Relaxed structures: Cs2Ga3

One point defect at a time was put into Cs2Ga3: Ga vacancy (4-fold site); Cs vacancy (18-fold site); F interstitial. The perfect cell has 30 atoms. Its lattice was held, and the atoms relaxed.

Cs2Ga3 (Fmmm), relaxed in r2SCAN:
{"group": "Fmmm", "cell": {"a": 8.768, "b": 8.768, "c": 16.631}, "sites": [["Cs", "8f", 0.25, 0.25, 0.25], ["Cs", "8i", 0, 0, 0.389], ["Ga", "8i", 0, 0, 0.1225], ["Ga", "16o", 0.1463, 0.1465, 0]]}

Cs2Ga3 (Fmmm), relaxed in PBEsol:
{"group": "Fmmm", "cell": {"a": 8.777, "b": 8.777, "c": 15.917}, "sites": [["Cs", "8f", 0.25, 0.25, 0.25], ["Cs", "8i", 0, 0, 0.3875], ["Ga", "8i", 0, 0, 0.1276], ["Ga", "16o", 0.1467, 0.1468, 0]]}

A neutral Ga vacancy (4-fold site) in Cs2Ga3 (Fmmm), 30-atom cell, spin-polarized, relaxed in r2SCAN:
{"group": "Fmm2", "cell": {"a": 8.768, "b": 26.303, "c": 16.631}, "sites": [["Cs", "4a", 0, 0, 0.0584], ["Cs", "4a", 0, 0, 0.2767], ["Cs", "8b", 0.25, 0.25, 0.4328], ["Cs", "8c", 0, 0.1559, 0.5575], ["Cs", "8c", 0, 0.1763, 0.7768], ["Cs", "16e", 0.2444, 0.0828, 0.9031], ["Ga", "4a", 0, 0, 0.5471], ["Ga", "8c", 0, 0.1603, 0.0435], ["Ga", "8c", 0, 0.17, 0.2854], ["Ga", "16e", 0.1466, 0.215, 0.1589], ["Ga", "16e", 0.1475, 0.0471, 0.6765], ["Ga", "16e", 0.1483, 0.117, 0.1695]]}

A neutral Ga vacancy (4-fold site) in Cs2Ga3 (Fmmm), 30-atom cell, spin-polarized, relaxed in PBEsol:
{"group": "Fmm2", "cell": {"a": 8.777, "b": 26.332, "c": 15.917}, "sites": [["Cs", "4a", 0, 0, 0.7251], ["Cs", "4a", 0, 0, 0.9466], ["Cs", "8b", 0.25, 0.25, 0.0933], ["Cs", "8c", 0, 0.1586, 0.222], ["Cs", "8c", 0, 0.1742, 0.4447], ["Cs", "16e", 0.244, 0.0831, 0.5736], ["Ga", "4a", 0, 0, 0.2081], ["Ga", "8c", 0, 0.1635, 0.7062], ["Ga", "8c", 0, 0.1683, 0.9563], ["Ga", "16e", 0.1447, 0.0479, 0.3432], ["Ga", "16e", 0.1477, 0.2152, 0.8284], ["Ga", "16e", 0.1488, 0.1164, 0.8336]]}

A neutral Cs vacancy (18-fold site) in Cs2Ga3 (Fmmm), 30-atom cell, relaxed in r2SCAN:
29
Lattice="-6.1996 -6.1996 0 -3.0998 -3.0998 8.3154 -6.1996 12.3992 0" pbc="T T T"
Ga -10.572 6.197 0.132
Ga -8.026 6.202 0.134
Ga -6.202 8.026 0.132
Ga -6.197 10.573 0.133
Cs -3.1 3.099 1.576
Cs -3.251 -2.948 1.839
Cs -9.146 2.95 1.839
Ga -6.199 0.001 1.858
Ga -6.332 -6.067 2.014
Ga -6.069 6.066 2.014
Cs -12.398 3.099 3.944
Cs -9.3 6.201 3.944
Cs -9.071 -0.01 4.447
Cs -6.208 -2.867 4.452
Cs -3.331 0.008 4.451
Cs -6.192 2.865 4.455
Ga -9.299 -3.1 6.28
Cs -12.49 0.09 6.432
Ga -9.415 3.217 6.351
Cs -12.309 6.109 6.432
Ga -9.183 9.183 6.351
Ga -9.302 -7.479 8.219
Ga -9.31 -4.938 8.207
Ga -11.138 -3.109 8.208
Ga -7.461 -3.09 8.207
Ga -4.92 -3.097 8.218
Ga -9.289 -1.261 8.207
Ga -9.296 1.28 8.215
Ga -7.479 3.097 8.221

A neutral Cs vacancy (18-fold site) in Cs2Ga3 (Fmmm), 30-atom cell, relaxed in PBEsol:
29
Lattice="-6.2066 -6.2066 0 -3.1033 -3.1033 7.9584 -6.2066 12.4131 0" pbc="T T T"
Ga -10.58 6.2 0.094
Ga -8.04 6.213 0.095
Ga -6.213 8.04 0.094
Ga -6.2 10.58 0.094
Cs -3.103 3.103 1.422
Cs -3.213 -2.993 1.789
Cs -9.2 2.993 1.789
Ga -6.207 0 1.894
Ga -6.304 -6.109 2.013
Ga -6.109 6.109 2.013
Cs -12.413 3.103 3.857
Cs -9.31 6.206 3.857
Cs -6.232 -2.878 4.197
Cs -9.084 -0.025 4.198
Cs -3.329 0.025 4.197
Cs -6.181 2.879 4.196
Ga -9.31 -3.103 5.946
Ga -9.39 3.183 5.988
Ga -9.23 9.23 5.988
Cs -12.458 0.045 6.136
Cs -12.368 6.161 6.136
Ga -9.307 -7.487 7.892
Ga -9.313 -4.942 7.889
Ga -11.148 -3.106 7.889
Ga -7.471 -3.1 7.889
Ga -4.926 -3.106 7.892
Ga -9.307 -1.265 7.889
Ga -9.313 1.28 7.893
Ga -7.487 3.106 7.892

A neutral F interstitial in Cs2Ga3 (Fmmm), 30-atom cell, relaxed in r2SCAN:
31
Lattice="-6.1996 -6.1996 0 -3.0998 -3.0998 8.3154 -6.1996 12.3992 0" pbc="T T T"
Ga -6.281 -1.736 0.113
Ga -4.464 0.081 0.113
Ga -8.037 6.22 0.114
Ga -6.22 8.037 0.114
Ga -6.269 -4.286 0.202
Ga -1.914 0.069 0.202
Ga -10.587 6.231 0.205
Ga -6.231 10.587 0.205
Cs -3.15 -3.05 1.387
Cs -9.272 3.073 1.967
Cs -3.229 3.229 1.966
Ga -6.251 -6.148 2.12
Ga -6.359 0.159 2.052
Ga -6.144 6.144 2.052
Cs -6.047 -2.987 4.031
F -3.154 -3.046 3.959
Cs -3.212 -0.153 4.031
Cs -12.657 3.091 4.032
Cs -9.291 6.457 4.032
Cs -9.351 0.051 4.415
Cs -6.251 3.151 4.415
Cs -6.252 -6.147 6.254
Ga -9.235 -3.164 6.299
Ga -9.467 3.267 6.299
Cs -6.153 -0.047 6.556
Cs -12.549 0.15 6.556
Ga -3.149 -3.051 6.667
Ga -11.177 -3.027 8.248
Ga -9.372 -1.222 8.248
Ga -9.328 1.324 8.248
Ga -7.523 3.129 8.248

A neutral F interstitial in Cs2Ga3 (Fmmm), 30-atom cell, relaxed in PBEsol:
31
Lattice="-6.2066 -6.2066 0 -3.1033 -3.1033 7.9584 -6.2066 12.4131 0" pbc="T T T"
Ga -6.284 -1.732 0.025
Ga -4.475 0.077 0.025
Ga -8.041 6.232 0.026
Ga -6.232 8.041 0.026
Ga -6.268 -4.244 0.132
Ga -1.962 0.061 0.132
Ga -10.553 6.249 0.13
Ga -6.249 10.553 0.13
Cs -3.156 -3.051 1.558
Cs -9.326 3.12 1.841
Cs -3.192 3.192 1.841
Ga -6.256 -6.157 1.972
Ga -6.298 0.092 2.033
Ga -6.216 6.216 2.033
Cs -6.154 -2.986 3.953
Cs -3.22 -0.052 3.953
Cs -12.569 3.087 3.953
Cs -9.294 6.363 3.953
Cs -9.361 0.052 4.064
Cs -6.259 3.154 4.064
F -3.155 -3.051 4.251
Ga -9.319 -3.095 5.907
Ga -9.405 3.198 5.907
Cs -6.257 -6.156 6.056
Cs -6.254 0.048 6.229
Cs -12.467 0.054 6.23
Ga -3.155 -3.052 6.364
Ga -11.196 -3.032 7.924
Ga -9.381 -1.218 7.924
Ga -9.341 1.32 7.923
Ga -7.527 3.135 7.923
